Relaxed surfaces of AsSe (P21/c)

Miller indices refer to the conventional cell with roughly a = 6.7 Å, b = 13.8 Å, c = 10.0 Å, beta = 113.6°. A slab's termination, or an adsorbate's site, needn't be the most stable one. Unless it was free, the lattice is the bulk crystal's, which may come from another functional.

A (001) slab (32 As and 32 Se atoms), relaxed in r2SCAN+rVV10:
64
Lattice="6.7549 0 0 0 13.8814 0 0 0 35.5048" pbc="T T F"
As 1.158 1.692 6.96
As 3.582 1.575 7.835
Se 0.235 13.59 7.872
Se 0.191 3.151 8.562
Se 3.498 13.397 9.007
Se 3.439 2.936 9.784
As 1.334 13.636 9.99
As 1.268 2.287 10.497
As 5.444 11.601 11.21
As 5.999 5.142 11.489
Se 3.276 10.843 11.824
As 5.309 0.206 11.899
Se 5.085 7.187 12.27
As 1.654 5.271 12.408
Se 3.115 0.339 12.834
Se 4.969 3.765 13.133
Se 6.526 10.657 13.105
Se 1.582 7.386 13.501
As 3.057 12.061 13.863
Se 6.378 0.136 14.043
Se 1.444 3.989 14.408
As 6.134 7.232 14.414
As 5.451 11.944 14.797
As 6.027 4.726 15.041
As 3.459 9.23 15.84
As 4.062 1.972 16.08
Se 1.29 10.009 16.442
As 3.319 6.742 16.528
Se 3.124 13.784 16.829
As 6.449 1.839 17.028
Se 1.111 6.631 17.429
Se 4.522 10.209 17.736
Se 2.981 3.268 17.769
Se 6.392 13.572 18.076
As 1.054 8.78 18.477
Se 4.378 6.843 18.676
As 4.183 13.682 18.976
Se 6.212 3.068 19.063
As 3.441 8.913 19.425
As 4.044 2.29 19.665
As 1.476 11.666 20.463
As 2.052 5.004 20.707
As 1.369 0.291 21.091
Se 6.058 10.93 21.097
Se 1.124 7.076 21.462
As 4.445 5.12 21.642
Se 5.921 0.445 22.004
Se 0.977 3.717 22.399
Se 2.534 10.706 22.372
Se 4.388 7.279 22.671
As 5.849 12.212 23.097
Se 2.418 0.246 23.234
As 2.193 7.147 23.606
Se 4.227 3.902 23.681
As 1.503 12.083 24.015
As 2.059 4.66 24.295
As 6.234 9.228 25.007
As 6.169 6.695 25.515
Se 4.064 9.876 25.721
Se 4.005 6.456 26.497
Se 0.557 10.092 26.942
Se 0.513 6.649 27.633
As 3.921 8.515 27.669
As 6.344 8.632 28.545

A (10-4) slab (80 As and 80 Se atoms), relaxed in r2SCAN+rVV10:
160
Lattice="13.8814 0 0 0 24.7769 0 0 0 27.3567" pbc="T T F"
As 9.17 5.131 6.925
As 11.652 17.52 6.925
As 1.768 8.231 7.03
As 5.172 20.619 7.03
As 1.848 5.644 7.087
As 5.092 18.032 7.087
As 6.686 5.204 7.679
As 0.255 17.592 7.679
Se 13.516 8.616 7.977
Se 7.306 21.005 7.977
Se 13.637 5.156 8.076
Se 7.185 17.544 8.076
Se 9.996 3.364 8.266
Se 10.081 6.867 8.259
Se 10.826 15.752 8.266
Se 10.741 19.255 8.259
Se 3.138 5.308 9.048
Se 3.003 8.757 8.986
Se 3.803 17.696 9.048
Se 3.938 21.146 8.986
Se 6.654 3.452 9.271
Se 6.762 6.973 9.268
Se 0.287 15.841 9.271
Se 0.178 19.361 9.268
As 11.624 11.312 9.435
As 9.198 23.7 9.435
As 1.722 1.929 9.486
As 5.099 11.739 9.526
As 5.219 14.318 9.486
As 1.841 24.127 9.526
As 13.567 6.932 9.67
As 7.255 19.321 9.67
As 0.221 11.43 10.168
As 6.72 23.818 10.168
As 8.79 3.855 10.259
As 8.864 6.431 10.255
As 12.032 16.244 10.259
As 11.958 18.819 10.255
As 2.166 7.02 10.387
As 4.775 19.408 10.387
Se 13.475 2.274 10.478
Se 7.347 14.662 10.478
Se 7.162 11.182 10.553
Se 13.66 23.571 10.553
Se 10.843 9.481 10.734
Se 9.979 21.869 10.734
Se 10.174 0.56 10.851
Se 10.648 12.948 10.851
Se 2.978 2.474 11.433
Se 3.962 14.862 11.433
Se 3.763 11.399 11.464
Se 3.178 23.787 11.464
Se 6.836 0.752 11.835
Se 0.312 9.664 11.774
Se 0.105 13.14 11.835
Se 6.629 22.053 11.774
As 11.631 4.93 11.953
As 9.191 17.318 11.953
As 13.589 0.569 12.149
As 5.009 5.494 12.071
As 5.116 8.066 12.058
As 7.233 12.957 12.149
As 1.932 17.883 12.071
As 1.825 20.455 12.058
As 0.236 5.035 12.663
As 6.705 17.424 12.663
As 8.918 0.129 12.828
As 2.201 0.704 12.824
As 12.032 9.951 12.751
As 11.904 12.517 12.828
As 4.74 13.092 12.824
As 8.79 22.339 12.751
Se 7.263 8.432 13.043
Se 13.56 20.82 13.043
Se 7.089 4.929 13.099
Se 13.733 17.317 13.099
Se 10.832 3.151 13.319
Se 10.664 6.63 13.311
Se 9.99 15.539 13.319
Se 10.158 19.019 13.311
Se 3.723 5.116 14.046
Se 3.891 8.595 14.037
Se 3.218 17.504 14.046
Se 3.049 20.984 14.037
Se 0.322 3.314 14.313
Se 0.149 6.818 14.258
Se 6.619 15.703 14.313
Se 6.792 19.206 14.258
As 9.142 11.042 14.533
As 1.977 11.618 14.528
As 11.68 23.431 14.533
As 4.963 24.006 14.528
As 5.091 1.795 14.605
As 1.849 14.184 14.605
As 7.177 6.711 14.693
As 13.645 19.099 14.693
As 6.648 11.177 15.208
As 0.293 23.566 15.208
As 12.057 3.68 15.298
As 11.95 6.252 15.286
As 8.766 16.068 15.298
As 8.872 18.641 15.286
As 4.69 6.816 15.403
As 2.251 19.205 15.403
Se 13.776 10.995 15.521
Se 7.046 23.383 15.521
Se 7.253 2.082 15.583
Se 13.57 14.47 15.583
Se 10.704 0.347 15.893
Se 9.919 9.273 15.923
Se 10.119 12.736 15.893
Se 10.903 21.661 15.923
Se 3.234 11.187 16.506
Se 3.707 23.575 16.506
Se 3.903 2.266 16.622
Se 3.038 14.654 16.622
Se 0.221 0.564 16.804
Se 6.719 12.953 16.804
Se 6.535 9.472 16.879
Se 0.406 21.861 16.879
As 9.106 4.727 16.969
As 11.716 17.115 16.969
As 1.923 5.316 17.102
As 1.85 7.891 17.097
As 5.017 17.704 17.102
As 5.091 20.279 17.097
As 7.162 0.316 17.188
As 13.66 12.705 17.188
As 6.626 4.814 17.687
As 0.314 17.203 17.687
As 12.04 0.007 17.831
As 8.782 12.396 17.831
As 4.684 0.435 17.921
As 8.663 9.817 17.871
As 2.257 12.823 17.921
As 12.159 22.206 17.871
Se 13.703 4.774 18.088
Se 13.594 8.294 18.086
Se 7.119 17.162 18.088
Se 7.228 20.682 18.086
Se 10.078 6.438 18.309
Se 10.744 18.827 18.309
Se 9.943 2.989 18.371
Se 10.879 15.377 18.371
Se 3.141 4.88 19.098
Se 3.055 8.383 19.091
Se 3.8 17.268 19.098
Se 3.886 20.771 19.091
Se 6.696 6.591 19.281
Se 0.245 18.979 19.281
Se 6.576 3.13 19.379
Se 0.365 15.518 19.379
As 13.626 6.542 19.677
As 7.196 18.931 19.677
As 8.709 3.516 20.327
As 8.789 6.103 20.27
As 12.113 15.904 20.327
As 12.033 18.491 20.27
As 2.23 6.615 20.432
As 4.711 19.004 20.432
